Relaxed structures: Pnma SnS(100) on P21/m In6S7(101)

5 cells of SnS(100) on 1 of In6S7(101), with [010] along [010]; the film is strained by −1.9% and −4.7% in the plane and +2.7% along its normal. The learned potential PET-MAD placed the film on the substrate, for up to three pairs of terminations. DFT then relaxed up to 6 Å on each side of the interface, with the rest of the substrate held and the rest of the film rigid, and the same atoms of each slab alone.

The interface (48 In, 96 S and 40 Sn atoms), relaxed in r2SCAN+rVV10:
184
Lattice="3.8858 0 0 0 21.0825 0 0 0 64.8" pbc="T T F"
S 1.073 14.095 6.734
S 2.38 20.191 6.942
In 3.014 12.636 7.315
S 2.938 7.623 7.693
In 0.434 19.171 8.008
In 2.946 10.03 8.145
In 0.888 1.82 8.347
S 3.172 16.926 8.621
S 0.986 4.717 9.158
In 1.081 15.174 9.151
In 0.994 7.288 9.407
S 1.003 9.969 9.783
S 3.007 13.546 9.821
S 0.883 19.563 10.478
S 2.901 1.765 10.734
In 2.922 4.443 10.877
In 2.839 18.006 11.071
S 2.929 7.061 11.285
S 1.167 16.048 11.646
In 2.941 10.323 12.073
In 2.914 14.188 12.336
In 0.971 1.657 12.452
S 0.971 4.184 12.666
S 0.971 12.516 12.9
S 2.914 18.686 13.604
In 0.971 20.322 13.784
In 2.914 7.137 13.871
S 0.971 8.772 14.052
S 2.914 14.942 14.755
S 2.914 2.192 14.989
In 2.914 4.719 15.203
In 0.971 13.271 15.319
In 0.971 17.07 15.695
S 2.914 11.405 16.003
S 0.971 20.421 16.399
In 0.971 9.482 16.547
In 0.971 1.963 16.758
S 0.971 4.576 16.901
S 2.914 7.938 17.202
S 0.971 14.028 17.746
S 2.914 17.39 18.048
In 2.914 20.003 18.19
In 2.914 12.484 18.401
S 2.914 1.545 18.55
S 0.971 10.561 18.945
In 2.914 4.896 19.253
In 2.914 8.696 19.629
In 0.971 17.248 19.745
S 0.971 19.775 19.959
S 0.971 7.025 20.194
S 2.914 13.194 20.897
In 0.971 14.83 21.077
In 2.914 1.645 21.164
S 0.971 3.28 21.345
S 2.914 9.45 22.048
S 2.914 17.782 22.283
In 2.914 20.31 22.497
In 0.971 7.779 22.613
In 0.971 11.579 22.989
S 2.914 5.914 23.297
S 0.971 14.93 23.692
In 0.971 3.991 23.84
In 0.971 17.554 24.052
S 0.971 20.167 24.194
S 2.914 2.447 24.495
S 0.971 8.537 25.04
S 2.914 11.899 25.341
In 2.914 14.511 25.483
In 2.914 6.993 25.695
S 2.914 17.136 25.843
S 0.971 5.069 26.239
In 2.914 20.487 26.546
In 2.914 3.204 26.923
In 0.971 11.756 27.039
S 0.971 14.283 27.252
S 0.971 1.533 27.487
S 2.914 7.703 28.19
In 0.971 9.338 28.371
In 2.914 17.236 28.458
S 0.971 18.871 28.638
S 2.914 3.958 29.342
S 2.914 12.291 29.576
In 2.914 14.818 29.79
In 0.971 2.287 29.906
In 0.965 6.13 30.231
S 3.091 0.383 30.538
S 0.966 9.399 31.004
In 0.947 19.544 31.138
In 0.968 12.018 31.376
S 0.957 14.681 31.562
S 2.884 17.954 31.675
S 1.021 2.968 32.355
S 2.906 6.467 32.601
In 2.958 1.37 32.928
In 2.9 9.162 32.873
S 2.911 11.748 33.121
S 1.267 20.599 33.564
In 2.869 14.566 33.854
In 2.482 18.399 34.106
In 0.958 6.397 34.228
S 0.948 8.848 34.628
S 0.534 17.343 35.164
S 3.068 2.247 35.333
In 1.142 3.836 35.325
Sn 2.663 9.215 37.716
Sn 2.646 13.456 37.761
Sn 2.66 0.643 37.953
Sn 2.671 4.955 38.003
Sn 2.645 17.577 37.952
S 0.718 10.973 38.149
S 0.714 6.703 38.237
S 0.697 2.508 38.323
S 0.701 15.2 38.267
S 0.692 19.398 38.358
S 2.652 13.043 40.336
S 2.653 8.869 40.361
S 2.654 4.645 40.523
S 2.645 0.438 40.597
S 2.647 17.257 40.578
Sn 0.712 11.293 40.749
Sn 0.712 7.149 40.842
Sn 0.716 2.833 40.896
Sn 0.705 15.488 40.879
Sn 0.702 19.729 40.924
Sn 2.653 2.015 43.596
Sn 2.653 6.232 43.596
Sn 2.653 10.448 43.596
Sn 2.653 14.665 43.596
Sn 2.653 18.881 43.596
S 0.707 0.278 43.975
S 0.707 4.494 43.975
S 0.707 8.711 43.975
S 0.707 12.927 43.975
S 0.707 17.144 43.975
S 2.648 2.384 46.21
S 2.648 6.601 46.21
S 2.648 10.817 46.21
S 2.648 15.034 46.21
S 2.648 19.25 46.21
Sn 0.706 4.124 46.587
Sn 0.706 8.34 46.587
Sn 0.706 12.557 46.587
Sn 0.706 16.773 46.587
Sn 0.706 20.99 46.587
Sn 2.647 0.803 49.326
Sn 2.647 5.019 49.326
Sn 2.647 9.236 49.326
Sn 2.647 13.452 49.326
Sn 2.647 17.669 49.326
S 0.708 2.539 49.707
S 0.708 6.755 49.707
S 0.708 10.972 49.707
S 0.708 15.188 49.707
S 0.708 19.405 49.707
S 2.649 0.432 51.936
S 2.649 4.648 51.936
S 2.649 8.865 51.936
S 2.649 13.081 51.936
S 2.649 17.298 51.936
Sn 0.706 2.911 52.318
Sn 0.706 7.127 52.318
Sn 0.706 11.344 52.318
Sn 0.706 15.56 52.318
Sn 0.706 19.777 52.318
Sn 2.647 2.142 55.105
Sn 2.647 6.359 55.105
Sn 2.647 10.575 55.105
Sn 2.647 14.792 55.105
Sn 2.647 19.008 55.105
S 0.704 0.377 55.479
S 0.704 4.594 55.479
S 0.704 8.81 55.479
S 0.704 13.027 55.479
S 0.704 17.243 55.479
S 2.647 2.496 57.672
S 2.647 6.713 57.672
S 2.647 10.929 57.672
S 2.647 15.145 57.672
S 2.647 19.362 57.672
Sn 0.705 0.066 58.064
Sn 0.705 4.282 58.064
Sn 0.705 8.498 58.064
Sn 0.705 12.715 58.064
Sn 0.705 16.931 58.064

The strained slab of Pnma SnS(100) alone (40 S and 40 Sn atoms), relaxed in r2SCAN+rVV10:
80
Lattice="3.8858 0 0 0 21.0825 0 0 0 33.6" pbc="T T F"
Sn 2.66 0.723 6.695
Sn 2.659 4.942 6.698
Sn 2.659 9.158 6.695
Sn 2.66 13.373 6.696
Sn 2.66 17.589 6.694
S 0.717 2.498 7.112
S 0.717 6.716 7.111
S 0.717 10.931 7.112
S 0.717 15.147 7.111
S 0.718 19.363 7.111
S 2.658 0.4 9.273
S 2.659 4.616 9.276
S 2.659 8.832 9.273
S 2.658 13.049 9.274
S 2.658 17.266 9.273
Sn 0.716 2.848 9.688
Sn 0.716 7.062 9.687
Sn 0.716 11.28 9.687
Sn 0.716 15.496 9.686
Sn 0.716 19.713 9.686
Sn 2.661 2.064 12.44
Sn 2.661 6.28 12.44
Sn 2.661 10.497 12.44
Sn 2.661 14.713 12.44
Sn 2.661 18.93 12.44
S 0.715 0.326 12.819
S 0.715 4.543 12.819
S 0.715 8.759 12.819
S 0.715 12.976 12.819
S 0.715 17.192 12.819
S 2.656 2.433 15.054
S 2.656 6.649 15.054
S 2.656 10.866 15.054
S 2.656 15.082 15.054
S 2.656 19.299 15.054
Sn 0.714 4.172 15.431
Sn 0.714 8.389 15.431
Sn 0.714 12.605 15.431
Sn 0.714 16.822 15.431
Sn 0.714 21.038 15.431
Sn 2.655 0.852 18.17
Sn 2.655 5.068 18.17
Sn 2.655 9.284 18.17
Sn 2.655 13.501 18.17
Sn 2.655 17.718 18.17
S 0.717 2.587 18.551
S 0.717 6.804 18.551
S 0.717 11.02 18.551
S 0.717 15.237 18.551
S 0.717 19.453 18.551
S 2.657 0.48 20.78
S 2.657 4.697 20.78
S 2.657 8.913 20.78
S 2.657 13.13 20.78
S 2.657 17.346 20.78
Sn 0.714 2.96 21.162
Sn 0.714 7.176 21.162
Sn 0.714 11.393 21.162
Sn 0.714 15.609 21.162
Sn 0.714 19.826 21.162
Sn 2.655 2.191 23.949
Sn 2.655 6.407 23.949
Sn 2.655 10.624 23.949
Sn 2.655 14.84 23.949
Sn 2.655 19.057 23.949
S 0.712 0.426 24.323
S 0.712 4.642 24.323
S 0.712 8.859 24.323
S 0.712 13.075 24.323
S 0.712 17.292 24.323
S 2.655 2.545 26.517
S 2.655 6.761 26.517
S 2.655 10.978 26.517
S 2.655 15.194 26.517
S 2.655 19.411 26.517
Sn 0.713 0.114 26.908
Sn 0.713 4.331 26.908
Sn 0.713 8.547 26.908
Sn 0.713 12.764 26.908
Sn 0.713 16.98 26.908
